Relaxed surfaces of RaS8La9Ge2 (P4/nmm)

Miller indices refer to the conventional cell with roughly a = 6.0 Å, c = 30.4 Å. A slab's termination, or an adsorbate's site, needn't be the most stable one. Unless it was free, the lattice is the bulk crystal's, which may come from another functional.

A (001) slab with Ra2S2 beyond the crystal's formula (Ge4La18Ra4S18), relaxed in r2SCAN:
44
Lattice="6.0346 0 0 0 6.0346 0 0 0 47.0968" pbc="T T F"
Ra 0 0 8.145
Ra 3.017 3.017 8.145
S 3.017 0 8.75
S 0 3.017 8.651
S 0 0 11.5
S 3.017 3.017 11.5
La 3.017 0 11.631
La 0 3.017 11.578
La 0 0 14.568
S 3.017 0 14.559
Ge 0 3.017 14.556
La 3.017 3.017 14.568
La 3.017 0 17.525
S 0 0 17.56
La 0 3.017 17.568
S 3.017 3.017 17.56
La 0 0 20.551
Ge 3.017 0 20.553
S 0 3.017 20.551
La 3.017 3.017 20.551
S 0 0 23.548
La 0 3.017 23.539
S 3.017 3.017 23.548
La 3.017 0 23.558
La 0 0 26.546
S 3.017 0 26.546
Ge 0 3.017 26.544
La 3.017 3.017 26.546
S 0 0 29.537
La 3.017 0 29.529
S 3.017 3.017 29.537
La 0 3.017 29.572
La 0 0 32.529
Ge 3.017 0 32.541
S 0 3.017 32.537
La 3.017 3.017 32.529
La 3.017 0 35.518
La 0 3.017 35.466
S 0 0 35.597
S 3.017 3.017 35.597
S 0 3.017 38.347
S 3.017 0 38.445
Ra 0 0 38.952
Ra 3.017 3.017 38.952

A (001) slab with Ra4S2 beyond the crystal's formula (Ge8La36Ra8S34), relaxed in r2SCAN:
86
Lattice="6.0346 0 0 0 12.0692 0 0 0 47.0968" pbc="T T F"
Ra 0 -0.001 8.22
Ra 0 6.034 8.227
Ra 3.017 3.169 8.328
Ra 3.017 8.899 8.327
S 3.017 -0.001 8.549
S 0 3.021 8.729
S 0 9.047 8.727
S 0 -0.001 11.492
La 3.017 0 11.547
S 3.017 3.023 11.534
S 0 6.034 11.535
S 3.017 9.045 11.534
La 0 3.035 11.642
La 0 9.033 11.641
La 3.017 6.034 11.661
Ge 3.017 0 14.539
La 0 0 14.55
S 0 3.016 14.564
La 3.017 3.011 14.562
La 0 6.034 14.57
Ge 3.017 6.034 14.57
S 0 9.052 14.563
La 3.017 9.057 14.561
La 0 3.02 17.529
La 0 9.049 17.527
S 0 0 17.551
La 3.017 0 17.551
S 3.017 3.015 17.563
S 0 6.034 17.567
La 3.017 6.034 17.569
S 3.017 9.054 17.562
S 3.017 0 20.542
Ge 0 3.016 20.547
S 3.017 6.034 20.55
Ge 0 9.053 20.544
La 0 0 20.552
La 3.017 3.017 20.558
La 0 6.035 20.559
La 3.017 9.052 20.557
S 0 0 23.546
La 3.017 0 23.536
La 3.017 6.035 23.539
S 3.017 9.052 23.546
La 0 3.017 23.56
S 3.017 3.017 23.551
S 0 6.034 23.55
La 0 9.052 23.558
La 0 0 26.539
Ge 3.017 0.001 26.55
La 3.017 3.017 26.545
La 0 6.034 26.54
S 0 9.052 26.547
La 3.017 9.052 26.538
S 0 3.017 26.555
Ge 3.017 6.034 26.553
S 0 0.002 29.534
La 0 3.018 29.546
S 3.017 3.017 29.546
S 0 6.033 29.535
La 0 9.052 29.527
S 3.017 9.052 29.53
La 3.017 6.037 29.57
La 3.017 12.067 29.568
La 0 0.006 32.535
S 3.017 0.001 32.532
La 3.017 3.018 32.546
La 0 6.029 32.536
S 3.017 6.035 32.533
Ge 0 9.052 32.527
La 3.017 9.052 32.527
Ge 0 3.018 32.557
La 0 9.052 35.436
La 0 3.018 35.55
La 3.017 6.054 35.456
La 3.017 12.051 35.455
S 3.017 3.018 35.605
S 0 6.041 35.563
S 3.017 9.052 35.562
S 0 12.064 35.563
S 3.017 6.04 38.369
S 3.017 12.065 38.368
S 0 3.018 38.547
Ra 0 6.187 38.769
Ra 0 11.917 38.769
Ra 3.017 3.018 38.877
Ra 3.017 9.053 38.87

A (001) slab with Ra4S2 beyond the crystal's formula (Ge8La36Ra8S34), relaxed in r2SCAN:
86
Lattice="6.0346 0 0 0 12.0692 0 0 0 47.0968" pbc="T T F"
Ra 3.017 3.017 8.236
Ra 3.017 9.052 8.194
Ra 0 0.162 8.334
Ra 0 5.872 8.334
S 3.017 6.037 8.619
S 3.017 12.067 8.618
S 0 9.051 8.66
S 0 0.005 11.535
S 3.017 3.017 11.533
S 0 6.029 11.535
S 3.017 9.052 11.484
La 3.017 0.019 11.583
La 3.017 6.015 11.583
La 0 9.052 11.588
La 0 3.017 11.717
S 0 9.052 14.54
La 3.017 9.052 14.545
S 0 3.017 14.576
La 3.017 3.017 14.555
La 0 6.037 14.555
Ge 3.017 6.039 14.567
La 0 12.067 14.554
Ge 3.017 12.065 14.567
La 0 3.017 17.533
La 0 9.052 17.518
S 3.017 9.052 17.55
La 3.017 0.001 17.566
S 3.017 3.018 17.564
S 0 6.037 17.561
La 3.017 6.033 17.567
S 0 12.066 17.56
Ge 0 3.018 20.542
Ge 0 9.052 20.538
S 3.017 12.068 20.549
La 0 0 20.56
La 3.017 3.017 20.563
La 0 6.034 20.56
S 3.017 6.036 20.552
La 3.017 9.052 20.552
S 0 0 23.546
La 3.017 0 23.536
La 3.017 6.035 23.539
S 3.017 9.052 23.545
La 0 3.017 23.561
S 3.017 3.017 23.551
S 0 6.035 23.552
La 0 9.052 23.558
La 0 0 26.534
S 0 3.019 26.547
La 3.017 3.017 26.537
La 0 6.035 26.545
S 0 9.051 26.545
La 3.017 9.052 26.537
Ge 3.017 0 26.555
Ge 3.017 6.035 26.559
S 0 0 29.533
La 0 3.016 29.531
S 3.017 3.02 29.536
S 0 6.035 29.547
S 3.017 9.049 29.536
La 0 9.053 29.53
La 3.017 0 29.564
La 3.017 6.035 29.579
La 0 0 32.542
S 3.017 0 32.521
Ge 0 3.022 32.53
La 3.017 3.02 32.543
Ge 0 9.048 32.53
La 3.017 9.05 32.542
La 0 6.035 32.551
S 3.017 6.035 32.557
La 3.017 0 35.38
La 0 2.998 35.514
La 3.017 6.035 35.508
La 0 9.071 35.514
S 0 0 35.564
S 3.017 3.012 35.562
S 0 6.035 35.612
S 3.017 9.058 35.561
S 3.017 6.035 38.437
S 0 3.019 38.479
S 0 9.05 38.478
Ra 3.017 2.856 38.763
Ra 3.017 9.215 38.762
Ra 0 0 38.861
Ra 0 6.034 38.903

A (001) slab with Ge2La9Ra3S6 beyond the crystal's formula (Ge8La36Ra6S30), relaxed in r2SCAN:
80
Lattice="6.0346 0 0 0 6.0346 0 0 0 76.8432" pbc="T T F"
Ra 0 0 8.01
Ra 3.017 3.017 8.01
S 0 0 11.215
La 0 3.017 11.249
S 3.017 3.017 11.215
La 3.017 0 11.312
La 0 0 14.196
S 3.017 0 14.198
Ge 0 3.017 14.196
La 3.017 3.017 14.196
S 0 0 17.207
La 3.017 0 17.168
La 0 3.017 17.2
S 3.017 3.017 17.207
La 0 0 20.202
Ge 3.017 0 20.18
S 0 3.017 20.188
La 3.017 3.017 20.202
S 0 0 23.191
La 3.017 0 23.2
La 0 3.017 23.178
S 3.017 3.017 23.191
La 0 0 26.181
S 3.017 0 26.193
Ge 0 3.017 26.196
La 3.017 3.017 26.181
S 0 0 29.175
La 3.017 0 29.183
La 0 3.017 29.209
S 3.017 3.017 29.175
La 0 0 32.172
Ge 3.017 0 32.194
S 0 3.017 32.188
La 3.017 3.017 32.172
La 3.017 0 35.13
La 0 3.017 35.126
S 0 0 35.171
S 3.017 3.017 35.171
S 0 3.017 38.061
Ra 0 0 38.422
Ra 3.017 3.017 38.422
S 3.017 0 38.782
S 0 0 41.672
La 3.017 0 41.717
La 0 3.017 41.713
S 3.017 3.017 41.672
Ge 0 3.017 44.649
La 0 0 44.671
S 3.017 0 44.655
La 3.017 3.017 44.671
La 3.017 0 47.634
S 0 0 47.668
La 0 3.017 47.661
S 3.017 3.017 47.668
Ge 3.017 0 50.647
La 0 0 50.662
S 0 3.017 50.65
La 3.017 3.017 50.662
La 0 3.017 53.643
S 0 0 53.652
La 3.017 0 53.665
S 3.017 3.017 53.652
La 0 0 56.641
La 3.017 3.017 56.641
S 3.017 0 56.656
Ge 0 3.017 56.663
S 0 0 59.636
La 3.017 0 59.643
S 3.017 3.017 59.636
La 0 3.017 59.675
La 0 0 62.647
Ge 3.017 0 62.647
S 0 3.017 62.645
La 3.017 3.017 62.647
La 0 3.017 65.531
S 0 0 65.629
La 3.017 0 65.594
S 3.017 3.017 65.629
Ra 0 0 68.833
Ra 3.017 3.017 68.833

A (001) slab with Ra2 beyond the crystal's formula (Ge4La18Ra4S16), relaxed in r2SCAN:
42
Lattice="6.0346 0 0 0 6.0346 0 0 0 46.3816" pbc="T T F"
Ra 0 0 7.905
Ra 3.017 3.017 7.905
S 3.017 0 8.378
S 0 0 11.168
S 3.017 3.017 11.168
La 3.017 0 11.284
La 0 3.017 11.276
La 0 0 14.205
S 3.017 0 14.207
Ge 0 3.017 14.194
La 3.017 3.017 14.205
S 0 0 17.205
La 3.017 0 17.171
La 0 3.017 17.2
S 3.017 3.017 17.205
La 0 0 20.198
Ge 3.017 0 20.189
S 0 3.017 20.188
La 3.017 3.017 20.198
S 0 0 23.191
La 3.017 0 23.202
La 0 3.017 23.18
S 3.017 3.017 23.191
La 0 0 26.183
S 3.017 0 26.194
Ge 0 3.017 26.192
La 3.017 3.017 26.183
S 0 0 29.177
La 3.017 0 29.182
La 0 3.017 29.211
S 3.017 3.017 29.177
La 0 0 32.177
Ge 3.017 0 32.188
S 0 3.017 32.174
La 3.017 3.017 32.177
La 3.017 0 35.106
La 0 3.017 35.097
S 0 0 35.214
S 3.017 3.017 35.214
S 0 3.017 38.004
Ra 0 0 38.476
Ra 3.017 3.017 38.476
